Relaxed point defects in InGaN2 (Pmc21)

Each is one defect in a periodic cell, named by the atoms that it adds and removes. Nearby atoms may have rearranged, and its site needn't be the most stable one. Unless it was free, the lattice is the bulk crystal's, which may come from another functional.

One interstitial Se atom (Ga16In16N32Se), relaxed in r2SCAN with the lattice free:
65
Lattice="6.7605 -5.8726 5.4615 -6.7691 5.8956 5.4966 13.4877 -23.5844 -0.0598" pbc="T T T"
N 8.474 -15.486 0.792
Ga 11.724 -21.554 2.652
In 10.081 -18.747 2.68
Ga 8.4 -15.689 2.738
In 6.732 -12.827 2.676
Ga 5.01 -9.834 2.731
In 3.362 -6.977 2.733
Ga 1.716 -4.008 2.676
In 0.041 -1.051 3.03
N 13.444 -22.409 3.078
N 10.09 -16.641 3.243
N 6.73 -10.715 3.243
N 3.423 -4.879 3.259
N 1.824 -2.249 3.381
N 11.782 -19.782 3.474
N 8.412 -13.887 3.481
N 4.978 -8.088 3.611
In 13.562 -22.161 5.231
N 0.724 -0.645 5.238
Ga 11.337 -14.07 5.341
Ga 1.985 -2.06 5.325
Ga 11.774 -19.649 5.423
In 9.999 -16.791 5.412
Ga 5.087 -13.815 5.422
Ga 8.295 -13.811 5.427
In 6.722 -10.801 5.434
In 3.361 -4.878 5.441
In 3.285 -10.816 5.484
Ga 1.687 -7.832 5.477
In -0.046 -4.831 5.47
In -3.329 0.949 5.498
Ga 4.989 -7.967 5.57
Ga -5.044 3.773 5.602
In 6.684 -16.676 5.657
N 17.011 -24.68 5.977
N 10.08 -18.832 6.009
N 13.488 -18.726 5.959
N 6.692 -12.892 6.025
N 9.907 -12.926 6.007
N 3.356 -6.95 6.049
N 6.743 -7.039 6.045
N 18.485 -27.354 6.174
N 11.796 -21.43 6.199
N 11.673 -15.748 6.218
N 8.419 -15.59 6.215
N 5.021 -9.77 6.248
N 8.453 -9.811 6.204
N 1.669 -3.759 6.233
Se -0.616 -0.992 6.455
Ga 11.84 -21.613 8.169
In 10.153 -18.721 8.162
Ga 8.437 -15.664 8.15
In 6.714 -12.826 8.209
Ga 5.036 -9.851 8.179
In 3.328 -6.903 8.21
Ga 1.656 -3.889 8.207
N 6.748 -10.717 8.749
N 10.076 -16.625 8.76
N 3.358 -4.807 8.769
N 13.509 -22.435 8.897
N 11.834 -19.802 8.93
In -0.004 -1.01 8.901
N 8.414 -13.89 8.984
N 4.987 -8.06 8.963
N 1.749 -2.158 9.088
